Relaxed point defects in GeTeSnS (R3m)

Each is one defect in a periodic cell, named by the atoms that it adds and removes. Nearby atoms may have rearranged, and its site needn't be the most stable one. Unless it was free, the lattice is the bulk crystal's, which may come from another functional.

One interstitial Ge atom (Ge13S12Sn12Te12, charge +3, atomic moments summing to 0.7 μB), loosely relaxed in r2SCAN+rVV10:
49
Lattice="-8.2403 2.3788 -7.1454 -2.0601 -8.3257 -7.1454 -10.3003 1.1894 7.1454" pbc="T T T"
Sn -10.35 -3.602 -10.355
S -10.312 -5.852 -8.988
S -12.294 -2.362 -9.014
S -6.014 -5.816 -8.916
S -8.078 -2.297 -8.93
Ge -8.452 -4.868 -7.229
Ge -4.505 -4.899 -7.121
Ge -16.527 -4.846 -7.054
Ge -12.38 -4.78 -7.142
Ge -6.617 -1.453 -7.116
Ge -14.459 -1.228 -7.052
Ge -10.406 -1.197 -7.139
Te -18.569 -3.586 -5.679
Te -10.295 -3.556 -5.691
Te -4.081 -7.151 -5.618
Te -8.2 -7.109 -5.647
Te -14.378 -3.558 -5.589
Te -12.309 0.047 -5.595
Te -8.263 0.056 -5.6
Te -6.441 -3.668 -5.464
Sn -12.277 -2.493 -3.371
Sn -14.478 1.334 -3.374
Sn -16.587 -2.463 -3.341
Sn -6.253 1.086 -3.264
Sn -14.403 -5.959 -3.181
Sn -10.234 -5.921 -3.155
Sn -4.117 -2.398 -3.239
Sn -10.408 1.194 -3.181
Sn -6.135 -5.981 -3.121
Sn -8.215 -2.454 -3.123
S -14.404 -1.163 -2.401
S -6.153 -1.216 -1.922
S -2.058 -1.175 -1.905
S -16.393 2.441 -1.885
S -8.104 -4.733 -1.808
S -12.219 -4.647 -1.834
S -12.334 2.333 -1.833
S -10.48 -1.036 -1.729
Ge -10.353 -3.638 0.028
Ge -14.318 -0.963 -0.024
Ge -11.879 -0.076 0.015
Ge -4.138 -0.058 0.018
Ge -0.038 -0.032 -0.028
Ge -8.195 -0.027 0.069
Te -12.198 -2.385 1.641
Te -8.192 -2.355 1.562
Te -10.125 1.272 1.625
Te -14.346 1.339 1.81
Sn -10.304 -1.162 3.936

One interstitial Sn atom (Ge12S12Sn13Te12, charge +4), relaxed in r2SCAN+rVV10:
49
Lattice="-8.2403 2.3788 -7.1454 -2.0601 -8.3257 -7.1454 -10.3003 1.1894 7.1454" pbc="T T T"
Sn -10.382 -3.593 -10.387
S -12.315 -2.351 -9.002
S -8.148 -2.361 -8.977
S -6.071 -5.894 -8.929
S -10.309 -5.799 -8.9
Ge -4.457 -5.006 -7.182
Ge -8.46 -4.909 -7.245
Ge -6.656 -1.449 -7.25
Ge -8.294 2.284 -7.17
Ge -16.541 -4.805 -7.083
Ge -12.295 -4.734 -7.137
Ge -10.401 -1.217 -7.11
Ge -14.486 -1.223 -7.043
Te -18.59 -3.594 -5.711
Te -4.119 -7.171 -5.624
Te -8.191 -7.143 -5.615
Te -10.258 -3.553 -5.646
Te -14.388 -3.545 -5.617
Te -12.318 0.028 -5.576
Te -8.204 -0.012 -5.607
Te -6.352 -3.654 -5.521
Sn -16.625 -2.539 -3.366
Sn -12.326 -2.5 -3.378
Sn -14.566 1.196 -3.387
Sn -10.329 1.178 -3.322
Sn -10.216 -5.931 -3.162
Sn -4.123 -2.4 -3.169
Sn -6.308 1.132 -3.188
Sn -14.363 -5.966 -3.119
Sn -6.148 -5.936 -3.115
Sn -8.186 -2.424 -3.132
S -14.48 -1.308 -2.307
S -6.159 -1.194 -1.877
S -2.043 -1.195 -1.898
S -16.432 2.422 -1.884
S -12.167 -4.655 -1.78
S -8.118 -4.712 -1.799
S -10.443 -1.001 -1.791
S -12.206 2.227 -1.807
Ge -11.742 0.336 -0.349
Ge -10.487 -3.63 0.009
Ge -4.173 -0.076 0.034
Ge -8.157 -0.059 0.077
Sn -14.126 -0.741 0.198
Te -8.218 -2.379 1.579
Te -10.136 1.277 1.577
Te -12.315 -2.404 1.714
Te -14.34 1.499 1.984
Sn -10.342 -1.199 3.892

One interstitial Sn atom (Ge12S12Sn13Te12, charge +2), loosely relaxed in r2SCAN+rVV10:
49
Lattice="-8.2403 2.3788 -7.1454 -2.0601 -8.3257 -7.1454 -10.3003 1.1894 7.1454" pbc="T T T"
Sn -10.209 -3.624 -10.43
S -12.333 -2.895 -9.106
S -6.073 -5.902 -9.022
S -10.029 -5.827 -8.921
S -8.352 -2.212 -8.864
Ge -8.362 -4.923 -7.298
Ge -16.585 -4.64 -7.258
Ge -12.491 -4.733 -7.206
Ge -9.797 -1.457 -7.183
Ge -4.162 -4.778 -7.07
Ge -6.159 -1.193 -7.113
Te -10.305 -3.646 -5.76
Te -18.488 -3.478 -5.663
Te -8.311 -7.161 -5.64
Te -4.075 -7.11 -5.57
Te -6.249 -3.567 -5.648
Te -14.45 -3.512 -5.591
Te -8.171 0.029 -5.584
Te -12.337 0.154 -5.122
Sn -4.482 -2.176 -3.769
Sn -6.245 -6.122 -3.322
Sn -8.401 -2.296 -3.269
Sn -6.133 1.325 -3.302
Sn -14.334 -5.935 -3.219
Sn -16.438 -2.444 -3.168
Sn -12.381 -2.391 -3.183
Sn -14.512 1.074 -3.164
Sn -10.323 -5.929 -3.141
Sn -10.398 1.239 -3.109
S -6.372 -1 -2.193
S -10.356 -1.122 -1.867
S -1.7 -0.995 -1.881
S -12.302 -4.778 -1.795
S -14.372 -1.271 -1.848
S -12.506 2.389 -1.844
S -8.066 -4.755 -1.749
S -16.531 2.61 -1.749
Sn -4.004 -2.844 -0.918
Ge -6.596 -3.788 -0.1
Ge -10.402 -3.547 0.042
Ge -8.286 -0.06 -0.033
Ge -12.306 -0.031 0.078
Ge -4.131 -0.02 0.268
Te -8.206 -2.373 1.478
Te -14.353 1.283 1.477
Te -12.346 -2.338 1.605
Te -10.208 1.191 1.576
Sn -10.258 -1.066 3.883
Ge -10.298 1.19 7.051

One interstitial Sn atom (Ge12S12Sn13Te12, charge +3, atomic moments summing to 0.7 μB), relaxed in r2SCAN+rVV10:
49
Lattice="-8.2403 2.3788 -7.1454 -2.0601 -8.3257 -7.1454 -10.3003 1.1894 7.1454" pbc="T T T"
Sn -10.37 -3.596 -10.375
S -12.32 -2.354 -8.998
S -8.131 -2.359 -8.953
S -10.334 -5.86 -8.914
S -6.055 -5.869 -8.925
Ge -8.455 -4.887 -7.257
Ge -4.505 -4.97 -7.161
Ge -6.643 -1.477 -7.163
Ge -8.279 2.314 -7.165
Ge -16.55 -4.819 -7.064
Ge -12.3 -4.761 -7.129
Ge -10.399 -1.207 -7.134
Ge -14.481 -1.224 -7.031
Te -18.584 -3.585 -5.685
Te -10.259 -3.552 -5.671
Te -4.103 -7.157 -5.632
Te -8.195 -7.115 -5.647
Te -14.374 -3.555 -5.598
Te -12.309 0.035 -5.596
Te -8.244 0.01 -5.595
Te -6.432 -3.702 -5.47
Sn -16.593 -2.503 -3.37
Sn -12.307 -2.491 -3.415
Sn -14.532 1.261 -3.422
Sn -10.331 1.189 -3.286
Sn -14.398 -5.969 -3.167
Sn -4.121 -2.395 -3.186
Sn -6.298 1.119 -3.211
Sn -6.151 -5.952 -3.095
Sn -10.233 -5.922 -3.149
Sn -8.204 -2.435 -3.122
S -14.427 -1.213 -2.446
S -6.165 -1.192 -1.878
S -2.067 -1.191 -1.884
S -16.376 2.443 -1.856
S -8.108 -4.721 -1.801
S -12.196 -4.63 -1.798
S -10.45 -0.994 -1.784
S -12.249 2.205 -1.783
Ge -11.786 0.3 -0.308
Ge -10.455 -3.624 0.029
Ge -4.161 -0.067 0.012
Sn -14.146 -0.911 0.147
Ge -8.169 -0.03 0.059
Te -8.214 -2.359 1.576
Te -10.136 1.267 1.593
Te -12.209 -2.427 1.768
Te -14.388 1.436 1.898
Sn -10.317 -1.189 3.943

S in place of one Ge atom (Ge11S13Sn12Te12, charge +2), loosely relaxed in r2SCAN+rVV10:
48
Lattice="-8.2403 2.3788 -7.1454 -2.0601 -8.3257 -7.1454 -10.3003 1.1894 7.1454" pbc="T T T"
Sn -10.319 -3.621 -10.376
S -6.233 -5.962 -9.153
S -10.328 -5.953 -9.056
S -12.271 -2.356 -9.063
S -8.249 -2.375 -9.103
Ge -8.267 -4.781 -7.15
Ge -10.408 -1.252 -7.202
Ge -16.501 -4.771 -7.11
Ge -12.382 -4.786 -7.089
Ge -14.472 -1.226 -7.118
S -8.448 2.245 -6.612
Te -6.154 -3.551 -5.74
Te -12.365 -0.021 -5.69
Te -4.1 -7.154 -5.56
Te -8.193 -7.124 -5.628
Te -10.276 -3.559 -5.618
Te -14.393 -3.534 -5.598
Te -8.289 -0.036 -5.549
Te -18.353 -3.45 -5.428
Sn -4.136 -2.364 -3.259
Sn -6.258 1.193 -3.256
Sn -14.428 -5.964 -3.227
Sn -10.323 -5.966 -3.235
Sn -6.152 -5.966 -3.243
Sn -16.526 -2.406 -3.228
Sn -12.341 -2.409 -3.215
Sn -8.219 -2.342 -3.23
Sn -14.457 1.205 -3.207
Sn -10.345 1.183 -3.196
S -8.11 -4.689 -2.023
S -2.14 -1.191 -1.966
S -12.287 -4.714 -1.923
S -10.206 -1.179 -1.928
S -6.127 -1.08 -1.895
S -16.439 2.41 -1.927
S -12.349 2.477 -1.898
S -14.368 -1.165 -1.803
Ge -14.408 -3.521 -0.073
Ge -4.186 -0.091 -0.052
Ge -10.324 -3.59 0.03
Ge -16.456 -0.01 -0.045
Ge -12.413 -0.034 0.017
Ge -8.26 -0.003 0.061
Te -12.357 -2.381 1.487
Te -8.199 -2.364 1.538
Te -14.401 1.203 1.511
Te -10.287 1.203 1.554
Sn -10.332 -1.167 3.936

S in place of one Ge atom (Ge11S13Sn12Te12, charge +1, atomic moments summing to 0.7 μB), loosely relaxed in r2SCAN+rVV10:
48
Lattice="-8.2403 2.3788 -7.1454 -2.0601 -8.3257 -7.1454 -10.3003 1.1894 7.1454" pbc="T T T"
Sn -10.318 -3.611 -10.387
S -6.178 -5.954 -9.118
S -10.3 -5.928 -9.051
S -8.243 -2.345 -9.096
S -12.283 -2.363 -9.044
Ge -8.269 -4.792 -7.156
Ge -10.405 -1.262 -7.186
Ge -12.373 -4.79 -7.09
Ge -16.503 -4.749 -7.079
Ge -14.462 -1.22 -7.103
S -8.553 2.197 -6.666
Te -6.142 -3.554 -5.762
Te -12.357 0 -5.665
Te -4.146 -7.155 -5.6
Te -8.198 -7.112 -5.627
Te -10.259 -3.566 -5.618
Te -14.358 -3.546 -5.584
Te -8.288 -0.053 -5.568
Te -18.341 -3.45 -5.458
Sn -16.528 -2.407 -3.252
Sn -4.167 -2.398 -3.266
Sn -14.441 -5.978 -3.232
Sn -10.334 -5.973 -3.215
Sn -6.163 -5.96 -3.227
Sn -12.349 -2.411 -3.215
Sn -8.229 -2.343 -3.229
Sn -14.448 1.202 -3.201
Sn -10.327 1.192 -3.191
Sn -6.242 1.196 -3.249
S -8.112 -4.676 -1.996
S -2.17 -1.225 -2.01
S -12.301 -4.713 -1.912
S -10.19 -1.156 -1.924
S -6.143 -1.105 -1.898
S -16.431 2.406 -1.904
S -12.319 2.47 -1.896
S -14.312 -1.135 -1.813
Ge -14.406 -3.548 -0.083
Ge -4.211 -0.073 -0.052
Ge -16.486 -0.005 -0.056
Ge -12.423 -0.033 0.002
Ge -10.298 -3.593 0.06
Ge -8.271 0.002 0.051
Te -12.343 -2.369 1.498
Te -14.406 1.206 1.512
Te -10.278 1.207 1.547
Te -8.195 -2.333 1.553
Sn -10.338 -1.182 3.921

Te in place of one Ge atom (Ge11S12Sn12Te13, charge +2), loosely relaxed in r2SCAN+rVV10:
48
Lattice="-8.2403 2.3788 -7.1454 -2.0601 -8.3257 -7.1454 -10.3003 1.1894 7.1454" pbc="T T T"
Sn -10.311 -3.587 -10.348
S -6.188 -5.912 -9.082
S -12.323 -2.351 -9.05
S -8.21 -2.369 -9.065
S -10.286 -5.921 -9.043
Ge -10.41 -1.247 -7.151
Ge -16.448 -4.806 -7.139
Ge -12.381 -4.791 -7.107
Ge -8.283 -4.787 -7.131
Ge -14.469 -1.224 -7.126
Te -8.277 2.357 -7.001
Te -6.162 -3.561 -5.687
Te -8.231 -7.132 -5.617
Te -4.2 -7.046 -5.551
Te -14.394 -3.557 -5.623
Te -10.296 -3.56 -5.616
Te -8.222 -0.132 -5.56
Te -12.375 -0.008 -5.612
Te -18.377 -3.467 -5.521
Sn -14.458 -5.963 -3.236
Sn -10.323 -5.965 -3.227
Sn -6.184 -5.952 -3.214
Sn -16.488 -2.383 -3.196
Sn -12.36 -2.393 -3.207
Sn -8.237 -2.381 -3.213
Sn -4.159 -2.4 -3.239
Sn -14.429 1.187 -3.211
Sn -10.312 1.185 -3.206
Sn -6.212 1.187 -3.21
S -8.153 -4.702 -1.958
S -2.103 -1.202 -1.961
S -12.315 -4.722 -1.896
S -14.405 -1.169 -1.867
S -10.241 -1.184 -1.928
S -6.148 -1.145 -1.901
S -16.448 2.412 -1.905
S -12.349 2.444 -1.915
Ge -14.44 -3.526 -0.036
Ge -10.328 -3.526 0
Ge -16.449 -0.055 -0.034
Ge -4.221 -0.076 0.002
Ge -12.372 -0.013 0.033
Ge -8.277 -0.007 0.036
Te -12.35 -2.356 1.505
Te -8.223 -2.361 1.515
Te -14.389 1.192 1.515
Te -10.286 1.203 1.545
Sn -10.33 -1.217 3.906

Te in place of one Sn atom (Ge12S12Sn11Te13, charge +2), loosely relaxed in r2SCAN+rVV10:
48
Lattice="-8.2403 2.3788 -7.1454 -2.0601 -8.3257 -7.1454 -10.3003 1.1894 7.1454" pbc="T T T"
Sn -10.334 -3.576 -10.359
S -6.13 -5.917 -9.102
S -8.206 -2.313 -9.08
S -10.248 -5.866 -9.036
S -12.316 -2.353 -8.99
Ge -12.381 -4.787 -7.152
Ge -4.176 -4.841 -7.155
Ge -6.253 -1.218 -7.154
Ge -16.506 -4.782 -7.115
Ge -8.29 -4.806 -7.081
Ge -8.273 2.351 -7.099
Ge -10.343 -1.248 -7.049
Te -14.409 -3.573 -5.659
Te -6.136 -3.543 -5.687
Te -8.248 -7.118 -5.564
Te -4.094 -7.131 -5.614
Te -18.516 -3.567 -5.613
Te -10.294 -3.609 -5.581
Te -12.338 0.014 -5.594
Te -8.205 0.01 -5.619
Sn -14.489 -6.004 -3.263
Sn -16.47 -2.375 -3.253
Sn -12.31 -2.278 -3.264
Sn -14.315 1.161 -3.286
Sn -6.178 -5.92 -3.202
Sn -8.213 -2.4 -3.223
Sn -4.162 -2.405 -3.182
Sn -10.292 1.186 -3.239
Sn -6.231 1.185 -3.21
Te -10.584 -6.11 -3.125
S -12.281 -4.633 -1.954
S -14.295 -1.112 -1.959
S -16.436 2.378 -2.043
S -10.212 -1.156 -1.942
S -2.052 -1.201 -1.944
S -6.181 -1.138 -1.867
S -12.289 2.438 -1.94
S -8.041 -4.627 -1.766
Ge -6.317 -3.658 -0.058
Ge -10.328 -3.603 0.037
Ge -12.467 -0.052 0.037
Ge -8.223 -0.058 -0.009
Ge -4.168 -0.027 0.096
Te -12.371 -2.359 1.519
Te -8.224 -2.371 1.52
Te -14.401 1.193 1.546
Te -10.32 1.155 1.464
Sn -10.391 -1.257 3.83

Ge in place of one S atom (Ge13S11Sn12Te12, charge -2), relaxed in r2SCAN+rVV10:
48
Lattice="-8.2403 2.3788 -7.1454 -2.0601 -8.3257 -7.1454 -10.3003 1.1894 7.1454" pbc="T T T"
Sn -10.316 -3.638 -10.335
S -6.109 -5.923 -9.046
S -12.353 -2.323 -9.023
S -8.21 -2.323 -9.037
Ge -10.3 -5.941 -8.877
Ge -12.227 -4.904 -7.199
Ge -8.398 -4.852 -7.227
Ge -10.357 -1.217 -7.16
Ge -16.477 -4.777 -7.095
Ge -4.186 -4.795 -7.108
Ge -14.468 -1.235 -7.088
Ge -6.238 -1.23 -7.089
Ge -8.278 2.343 -7.102
Te -12.355 0.002 -5.65
Te -8.213 -7.118 -5.63
Te -4.107 -7.146 -5.607
Te -18.533 -3.567 -5.584
Te -14.383 -3.568 -5.606
Te -10.27 -3.558 -5.642
Te -6.172 -3.559 -5.608
Te -8.233 0.016 -5.583
Sn -16.477 -2.385 -3.252
Sn -4.158 -2.407 -3.25
Sn -10.314 -5.969 -3.229
Sn -14.458 -5.938 -3.228
Sn -6.181 -5.94 -3.199
Sn -12.348 -2.386 -3.236
Sn -8.234 -2.411 -3.211
Sn -14.419 1.19 -3.241
Sn -6.26 1.195 -3.19
Sn -10.305 1.184 -3.143
S -12.32 -4.714 -1.922
S -8.203 -4.736 -1.905
S -10.243 -1.219 -1.892
S -6.152 -1.201 -1.909
S -2.021 -1.154 -1.899
S -14.343 -1.141 -1.927
S -16.438 2.407 -1.928
S -12.381 2.444 -1.875
Ge -10.31 -3.574 0.048
Ge -12.399 -0.038 -0.028
Ge -4.161 -0.041 -0.017
Ge -8.285 0.159 -0.041
Te -8.216 -2.352 1.539
Te -12.343 -2.345 1.498
Te -14.375 1.179 1.504
Te -10.286 1.197 1.536
Sn -10.319 -1.239 3.911

Ge in place of one Te atom (Ge13S12Sn12Te11, charge -2), relaxed in r2SCAN+rVV10:
48
Lattice="-8.2403 2.3788 -7.1454 -2.0601 -8.3257 -7.1454 -10.3003 1.1894 7.1454" pbc="T T T"
Sn -10.185 -3.668 -10.5
S -10.27 -5.91 -9.065
S -6.144 -5.928 -9.086
S -12.325 -2.392 -9.066
S -8.217 -2.347 -9.102
Ge -12.422 -4.771 -7.164
Ge -8.292 -4.799 -7.143
Ge -4.147 -4.768 -7.131
Ge -14.462 -1.226 -7.146
Ge -10.322 -1.211 -7.14
Ge -6.193 -1.229 -7.128
Ge -20.41 -4.659 -6.905
Ge -16.742 -4.664 -6.909
Te -8.223 -7.136 -5.646
Te -4.1 -7.106 -5.621
Te -14.408 -3.553 -5.625
Te -10.292 -3.564 -5.645
Te -6.173 -3.569 -5.636
Te -12.332 0.009 -5.629
Te -8.19 -0.002 -5.62
Ge -18.541 -3.573 -5.447
Sn -16.672 -2.499 -3.388
Sn -10.319 1.17 -3.255
Sn -6.204 1.323 -3.329
Sn -14.416 -5.978 -3.235
Sn -6.171 -5.966 -3.192
Sn -10.291 -5.949 -3.192
Sn -12.407 -2.395 -3.213
Sn -8.246 -2.366 -3.191
Sn -4.156 -2.411 -3.222
Sn -14.446 1.155 -3.204
S -12.32 -4.733 -1.919
S -8.207 -4.727 -1.865
S -2.043 -1.165 -1.94
S -14.357 -1.144 -1.911
S -10.269 -1.12 -1.923
S -6.172 -1.141 -1.924
S -16.428 2.422 -1.903
S -12.283 2.385 -1.917
Ge -8.272 -0.065 -0.01
Ge -12.396 -0.029 -0.013
Ge -4.138 -0.027 0.001
Ge -10.33 -3.849 0.235
Te -12.345 -2.37 1.538
Te -8.216 -2.386 1.527
Te -14.412 1.186 1.538
Te -10.272 1.203 1.503
Sn -10.325 -1.176 3.917

Sn in place of one S atom (Ge12S11Sn13Te12, charge -2), loosely relaxed in r2SCAN+rVV10:
48
Lattice="-8.2403 2.3788 -7.1454 -2.0601 -8.3257 -7.1454 -10.3003 1.1894 7.1454" pbc="T T T"
Sn -10.315 -3.512 -10.392
S -6.076 -5.948 -9.012
S -12.358 -2.301 -9.011
S -8.217 -2.285 -9.001
Sn -10.291 -5.937 -8.904
Ge -8.335 -4.814 -7.171
Ge -10.348 -1.218 -7.169
Ge -12.271 -4.881 -7.137
Ge -16.483 -4.78 -7.124
Ge -4.171 -4.793 -7.102
Ge -14.49 -1.247 -7.089
Ge -6.231 -1.222 -7.079
Ge -8.272 2.342 -7.086
Te -12.374 -0.008 -5.682
Te -8.207 -7.11 -5.617
Te -4.105 -7.148 -5.596
Te -18.538 -3.57 -5.601
Te -14.43 -3.557 -5.582
Te -10.265 -3.558 -5.632
Te -6.15 -3.547 -5.572
Te -8.228 0.018 -5.568
Sn -12.352 -2.392 -3.253
Sn -6.149 1.137 -3.253
Sn -14.431 1.19 -3.259
Sn -10.317 -5.971 -3.233
Sn -14.443 -5.945 -3.205
Sn -6.178 -5.937 -3.198
Sn -16.492 -2.393 -3.21
Sn -8.229 -2.417 -3.212
Sn -4.145 -2.402 -3.245
Sn -10.418 1.125 -3.188
S -12.329 -4.709 -1.92
S -8.21 -4.745 -1.912
S -10.258 -1.256 -1.901
S -6.137 -1.218 -1.912
S -2.02 -1.151 -1.867
S -14.344 -1.143 -1.944
S -16.447 2.395 -1.932
S -12.426 2.446 -1.88
Ge -12.382 -0.029 -0.096
Ge -10.308 -3.578 0.022
Ge -4.155 -0.033 -0.03
Ge -8.289 0.125 0.022
Te -12.33 -2.317 1.45
Te -14.342 1.17 1.456
Te -10.294 1.196 1.544
Te -8.229 -2.389 1.567
Sn -10.32 -1.227 3.929

Sn in place of one S atom (Ge12S11Sn13Te12, charge -1, atomic moments summing to 0.6 μB), loosely relaxed in r2SCAN+rVV10:
48
Lattice="-8.2403 2.3788 -7.1454 -2.0601 -8.3257 -7.1454 -10.3003 1.1894 7.1454" pbc="T T T"
Sn -10.303 -3.504 -10.375
S -12.304 -2.309 -9.064
S -6.079 -5.962 -9.038
S -8.233 -2.28 -9.033
Sn -10.303 -5.951 -8.893
Ge -8.321 -4.81 -7.17
Ge -10.344 -1.215 -7.18
Ge -16.493 -4.771 -7.141
Ge -12.291 -4.832 -7.114
Ge -4.18 -4.791 -7.09
Ge -14.481 -1.226 -7.099
Ge -6.236 -1.221 -7.071
Ge -8.271 2.347 -7.077
Te -12.374 -0.009 -5.693
Te -8.203 -7.116 -5.615
Te -4.107 -7.142 -5.6
Te -18.53 -3.558 -5.614
Te -10.266 -3.553 -5.626
Te -14.441 -3.541 -5.589
Te -8.229 0.014 -5.575
Te -6.152 -3.545 -5.546
Sn -4.122 -2.385 -3.26
Sn -10.326 -5.973 -3.244
Sn -6.184 -5.957 -3.208
Sn -14.417 -5.944 -3.204
Sn -16.473 -2.39 -3.194
Sn -12.347 -2.385 -3.25
Sn -8.239 -2.405 -3.217
Sn -10.435 1.119 -3.203
Sn -6.137 1.12 -3.24
Sn -14.423 1.186 -3.244
S -8.234 -4.76 -1.943
S -12.33 -4.696 -1.918
S -10.284 -1.223 -1.907
S -6.122 -1.189 -1.936
S -14.336 -1.148 -1.922
S -2.017 -1.136 -1.862
S -16.438 2.388 -1.923
S -12.423 2.414 -1.881
Ge -10.311 -3.598 0.007
Ge -12.423 -0.057 -0.043
Ge -4.141 -0.028 -0.034
Ge -8.26 0.06 0.046
Te -12.332 -2.37 1.491
Te -14.379 1.195 1.476
Te -10.301 1.178 1.52
Te -8.238 -2.396 1.569
Sn -10.314 -1.19 3.943
